Relaxed structures: I-42d MgGeP2(101) on I-42d CuInSe2(110)

4 cells of MgGeP2(101) on 3 of CuInSe2(110), with [010] along [001]; the film is strained by +1.9% and +1.1% in the plane and −0.9% along its normal. The learned potential PET-MAD placed the film on the substrate, for up to three pairs of terminations. DFT then relaxed up to 6 Å on each side of the interface, with the rest of the substrate held and the rest of the film rigid, and the same atoms of each slab alone.

The interface (33 Cu, 32 Ge, 33 In, 32 Mg, 64 P and 66 Se atoms), relaxed in r2SCAN+rVV10:
260
Lattice="-9.4933 6.689 0 -2.323 -13.3781 0 0 0 56" pbc="T T F"
Se -9.264 -5.762 7.243
Se -2.161 -5.762 7.243
Se -4.551 0.927 7.243
Se -4.711 -9.3 7.41
Se -7.101 -2.611 7.41
Se -9.491 4.078 7.41
In -11.335 -6.863 8.115
In -4.231 -6.863 8.115
Cu -9.149 -3.615 8.132
Cu -2.046 -3.615 8.132
In -6.622 -0.174 8.115
Cu -4.436 3.074 8.132
Cu -8.508 -6.563 9.352
Cu -1.404 -6.563 9.352
Cu -3.794 0.126 9.352
Se -8.233 -9.035 9.456
Se -10.623 -2.346 9.456
Se -3.52 -2.346 9.456
In -3.51 -10.113 9.557
In -5.9 -3.424 9.557
In -8.29 3.265 9.557
Se -6.084 -6 9.688
Se -8.474 0.689 9.688
Se -1.371 0.689 9.688
Se -9.532 -5.927 11.456
Se -2.429 -5.927 11.456
Se -4.819 0.762 11.456
In -7.067 -10.001 11.579
Cu -4.722 -6.695 11.563
In -9.457 -3.312 11.579
In -2.354 -3.312 11.579
Cu -7.112 -0.006 11.563
Cu -0.009 -0.006 11.563
Se -4.625 -9.105 11.714
Se -7.015 -2.416 11.714
Se -9.405 4.273 11.714
Se -3.438 -12.441 13.504
Se -5.829 -5.752 13.504
Se -8.219 0.937 13.504
Cu -3.518 -10.033 13.628
In -8.265 -6.689 13.628
In -1.162 -6.689 13.628
Cu -5.908 -3.344 13.628
In -3.552 0 13.628
Cu -8.298 3.345 13.628
Se -10.718 -2.609 13.751
Se -3.614 -2.609 13.751
Se -6.004 4.08 13.751
Se -4.776 -9.298 15.55
Se -7.166 -2.609 15.55
Se -9.556 4.08 15.55
In -4.713 -6.689 15.674
Cu -9.46 -3.344 15.674
Cu -2.357 -3.344 15.674
In -7.103 0 15.674
In 0 0 15.674
Cu -4.747 3.345 15.674
Se -9.38 -5.752 15.797
Se -2.277 -5.752 15.797
Se -4.667 0.937 15.797
Se -8.185 -9.096 17.596
Se -10.575 -2.407 17.596
Se -3.472 -2.407 17.596
In -3.518 -10.033 17.719
Cu -8.265 -6.689 17.719
Cu -1.162 -6.689 17.719
In -5.908 -3.344 17.719
Cu -3.552 0 17.719
In -8.298 3.345 17.719
Se -5.971 -5.954 17.843
Se -8.361 0.735 17.843
Se -1.258 0.735 17.843
Se -9.523 -5.954 19.641
Se -2.419 -5.954 19.641
Se -4.809 0.735 19.641
Cu -4.713 -6.689 19.765
In -9.46 -3.344 19.765
In -2.357 -3.344 19.765
Cu -7.103 0 19.765
Cu 0 0 19.765
In -4.747 3.345 19.765
Se -4.634 -9.096 19.888
Se -7.024 -2.407 19.888
Se -9.414 4.282 19.888
Se -3.438 -12.441 21.687
Se -5.829 -5.752 21.687
Se -8.219 0.937 21.687
Cu -3.518 -10.033 21.811
In -8.265 -6.689 21.811
In -1.162 -6.689 21.811
Cu -5.908 -3.344 21.811
In -3.552 0 21.811
Cu -8.298 3.345 21.811
Se -10.718 -2.609 21.934
Se -3.614 -2.609 21.934
Se -6.004 4.08 21.934
Se -9.618 4.074 23.644
Se -4.748 -9.335 23.724
Se -7.189 -2.616 23.744
In -4.75 -6.755 23.843
In -11.711 -6.706 23.752
Cu -2.383 -3.42 23.828
Cu -7.057 -9.98 23.871
Se -9.368 -5.675 23.936
In -7.186 -0.022 23.894
Se -4.772 0.959 23.919
Se -2.298 -5.81 23.992
Cu -9.561 -3.227 24.053
Cu -3.61 -0.197 25.602
Se -8.264 -9.072 25.734
Se -1.402 0.745 25.654
In -8.317 3.348 25.732
In -5.771 -3.36 25.811
Cu -10.529 -0.098 25.766
In -3.492 -10.043 25.932
Se -6.173 -5.952 25.871
Se -3.272 -2.535 25.877
Cu -8.523 -6.682 25.986
Se -10.539 -2.428 26.149
Se -8.276 0.765 26.168
Se -10.1 -5.744 27.565
Se -5.32 -9.254 27.665
Cu -5.145 -6.912 27.735
Cu -0.565 -0.051 27.756
Se -4.288 0.519 27.781
Se -1.775 -5.773 27.913
In -5.481 3.003 28.028
Se -9.008 4.378 28.043
In -1.943 -3.097 28.146
Se -6.766 -2.768 28.063
In -9.756 -3.464 28.759
Cu -6.049 -0.681 28.759
P -2.298 0.594 29.023
P -3.755 -6.033 29.13
Mg -9.172 0.329 29.443
Mg -10.097 -7.066 29.709
Mg -4.928 -3.813 29.674
Mg -4.894 -10.401 29.86
P -2.617 -9.55 30.338
P -7.689 -6.373 30.307
P -6.866 0.38 30.48
P -2.521 -2.936 30.623
Ge -6.557 2.689 30.653
Ge -3.1 -7.304 30.969
Ge -8.255 -4.145 30.981
Ge -2.271 -0.622 30.99
P -2.385 -13.221 31.495
P -6.813 -9.894 31.5
P -10.498 0.166 31.563
P -6.192 -3.251 31.702
Ge -6.889 -7.617 32.086
Ge -1.034 -4.242 32.054
Ge -2.233 -10.96 32.192
Ge -6.008 -0.974 32.186
P -8.28 3.205 32.324
P -4.689 -7.008 32.649
P -3.804 -0.304 32.697
P -9.574 -3.781 32.833
Mg -4.787 -4.558 33.378
Mg -9.542 -1.294 33.429
Mg -3.683 2.109 33.433
Mg -8.39 5.547 33.352
P -3.631 -10.655 34.028
P -8.273 -7.364 33.974
P -2.362 -3.934 33.984
P -7.227 -0.54 34.098
Mg -7.441 1.984 34.528
Mg -2.671 -1.485 34.648
Mg -3.81 -8.204 34.681
Mg -8.521 -4.962 34.742
P -1.515 -7.396 35.417
P -6.261 -4.052 35.417
P -0.353 -0.707 35.417
P -5.1 2.637 35.417
Ge -2.824 -11.795 35.903
Ge -7.571 -8.45 35.903
Ge -1.663 -5.105 35.903
Ge -6.409 -1.761 35.903
P -5.458 -7.633 36.521
P -10.205 -4.289 36.521
P -4.297 -0.944 36.521
P -9.043 2.4 36.521
Ge -5.404 -5.371 37.145
Ge -10.15 -2.027 37.145
Ge -4.242 1.318 37.145
Ge -8.989 4.662 37.145
P -4.356 -11.426 37.627
P -9.103 -8.082 37.627
P -3.195 -4.737 37.627
P -7.942 -1.393 37.627
Mg -4.384 -8.986 38.39
Mg -9.13 -5.641 38.39
Mg -3.222 -2.297 38.39
Mg -7.969 1.048 38.39
P -1.985 -8.371 39.026
P -6.732 -5.027 39.026
P -0.824 -1.682 39.026
P -5.571 1.662 39.026
Mg -3.375 -12.595 39.655
Mg -8.122 -9.251 39.655
Mg -2.214 -5.906 39.655
Mg -6.96 -2.562 39.655
P -5.815 -8.458 40.419
P -10.561 -5.114 40.419
P -4.653 -1.769 40.419
P -9.4 1.575 40.419
Ge -5.962 -6.167 40.905
Ge -10.709 -2.823 40.905
Ge -4.801 0.522 40.905
Ge -9.547 3.866 40.905
P -3.85 -5.351 41.523
P -8.596 -2.006 41.523
P -2.688 1.339 41.523
P -7.435 4.683 41.523
Ge -4.957 -9.778 42.147
Ge -9.704 -6.433 42.147
Ge -3.795 -3.089 42.147
Ge -8.542 0.256 42.147
P -2.748 -9.143 42.629
P -7.495 -5.799 42.629
P -1.587 -2.454 42.629
P -6.333 0.89 42.629
Mg -2.776 -6.703 43.392
Mg -7.522 -3.359 43.392
Mg -1.614 -0.014 43.392
Mg -6.361 3.33 43.392
P -6.284 -9.388 44.06
P -11.015 -6.184 44.089
P -5.122 -2.699 44.06
P -9.854 0.505 44.089
Mg -1.865 -10.344 44.645
Mg -0.703 -3.654 44.645
Mg -6.552 -6.933 44.67
Mg -5.391 -0.244 44.67
P -4.195 -6.09 45.251
P -3.034 0.599 45.251
P -9.003 -3.12 45.522
P -7.841 3.569 45.522
Ge -5.491 -10.581 45.908
Ge -4.33 -3.892 45.908
Ge -10.34 -7.48 45.968
Ge -9.179 -0.791 45.968
P -8.202 -6.741 46.61
P -7.041 -0.052 46.61
P -3.483 -9.548 46.737
P -2.321 -2.859 46.737
Ge -3.394 -7.101 47.145
Ge -2.233 -0.412 47.145
Ge -8.277 -4.49 47.448
Ge -7.116 2.199 47.448
Mg -11.1 -4.411 47.648
Mg -9.939 2.278 47.648
P -5.811 -4.182 47.829
P -10.602 -0.196 47.758
P -4.649 2.507 47.829
P -9.44 6.493 47.758
Mg -6.572 -8.053 48.051
Mg -5.41 -1.364 48.051
P -4.947 -6.088 48.767
P -3.786 0.601 48.767

The strained slab of I-42d MgGeP2(101) alone (32 Ge, 32 Mg and 64 P atoms), relaxed in r2SCAN+rVV10:
128
Lattice="-9.4933 6.689 0 -2.323 -13.3781 0 0 0 33.6" pbc="T T F"
P -5.178 -6.341 7.098
P -4.016 0.349 7.099
Mg -5.329 -10.727 7.784
Mg -4.168 -4.038 7.783
Mg -9.57 -7.561 7.94
Mg -8.407 -0.872 7.94
P -3.05 -9.632 7.969
P -1.889 -2.944 7.967
P -7.195 -6.127 8.114
P -6.032 0.562 8.116
Ge -7.915 -3.653 8.455
Ge -6.754 3.036 8.455
Ge -3.543 -7.412 8.663
Ge -2.381 -0.724 8.663
P -2.334 -13.24 8.977
P -1.172 -6.551 8.977
P -6.973 -9.741 9.381
P -5.811 -3.051 9.381
Ge -2.176 -10.956 9.715
Ge -1.015 -4.266 9.715
Ge -6.795 -7.52 10.065
Ge -5.633 -0.831 10.066
P -9.457 -3.707 10.286
P -8.296 2.982 10.286
P -4.64 -6.983 10.66
P -3.478 -0.294 10.659
Mg -9.688 -1.23 11.048
Mg -8.527 5.459 11.048
Mg -4.752 -4.495 11.201
Mg -3.591 2.194 11.201
P -3.478 -10.7 11.69
P -2.316 -4.011 11.689
P -8.386 -7.274 11.754
P -7.224 -0.585 11.754
Mg -8.581 -4.81 12.381
Mg -7.419 1.88 12.381
Mg -3.757 -8.336 12.526
Mg -2.596 -1.647 12.526
P -1.514 -7.396 13.162
P -6.261 -4.051 13.162
P -0.353 -0.707 13.162
P -5.099 2.638 13.162
Ge -2.824 -11.794 13.648
Ge -7.57 -8.449 13.648
Ge -1.662 -5.105 13.648
Ge -6.409 -1.76 13.648
P -5.458 -7.633 14.266
P -10.204 -4.288 14.266
P -4.296 -0.944 14.266
P -9.043 2.401 14.266
Ge -5.403 -5.371 14.89
Ge -10.15 -2.026 14.89
Ge -4.242 1.318 14.89
Ge -8.989 4.663 14.89
P -4.356 -11.425 15.372
P -9.103 -8.081 15.372
P -3.195 -4.736 15.372
P -7.941 -1.392 15.372
Mg -4.383 -8.985 16.135
Mg -9.13 -5.641 16.135
Mg -3.222 -2.296 16.135
Mg -7.969 1.048 16.135
P -1.985 -8.371 16.771
P -6.732 -5.026 16.771
P -0.823 -1.682 16.771
P -5.57 1.663 16.771
Mg -3.375 -12.595 17.4
Mg -8.121 -9.25 17.4
Mg -2.213 -5.906 17.4
Mg -6.96 -2.561 17.4
P -5.814 -8.458 18.164
P -10.561 -5.113 18.164
P -4.652 -1.768 18.164
P -9.399 1.576 18.164
Ge -5.962 -6.167 18.65
Ge -10.709 -2.822 18.65
Ge -4.8 0.522 18.65
Ge -9.547 3.867 18.65
P -3.849 -5.35 19.268
P -8.596 -2.005 19.268
P -2.688 1.339 19.268
P -7.435 4.684 19.268
Ge -4.957 -9.777 19.892
Ge -9.703 -6.433 19.892
Ge -3.795 -3.088 19.892
Ge -8.542 0.256 19.892
P -2.748 -9.143 20.374
P -7.494 -5.798 20.374
P -1.586 -2.454 20.374
P -6.333 0.891 20.374
Mg -2.775 -6.703 21.137
Mg -7.522 -3.358 21.137
Mg -1.614 -0.014 21.137
Mg -6.36 3.331 21.137
P -6.283 -9.387 21.805
P -11.015 -6.183 21.834
P -5.122 -2.698 21.805
P -9.853 0.506 21.834
Mg -1.864 -10.343 22.39
Mg -6.552 -6.933 22.415
Mg -0.703 -3.654 22.39
Mg -5.39 -0.244 22.415
P -4.195 -6.09 22.996
P -3.033 0.599 22.996
P -9.002 -3.12 23.267
P -7.841 3.569 23.267
Ge -5.491 -10.58 23.653
Ge -10.34 -7.479 23.713
Ge -4.33 -3.891 23.653
Ge -9.178 -0.79 23.713
P -8.202 -6.74 24.355
P -7.04 -0.051 24.355
P -3.483 -9.548 24.482
P -2.321 -2.859 24.482
Ge -3.394 -7.1 24.89
Ge -2.232 -0.411 24.89
Ge -8.277 -4.489 25.193
Ge -7.115 2.2 25.193
Mg -11.1 -4.41 25.394
Mg -9.938 2.279 25.394
P -10.601 -0.195 25.503
P -9.44 6.494 25.503
P -5.811 -4.181 25.574
P -4.649 2.507 25.574
Mg -6.571 -8.052 25.796
Mg -5.41 -1.363 25.796
P -4.947 -6.088 26.512
P -3.786 0.601 26.512
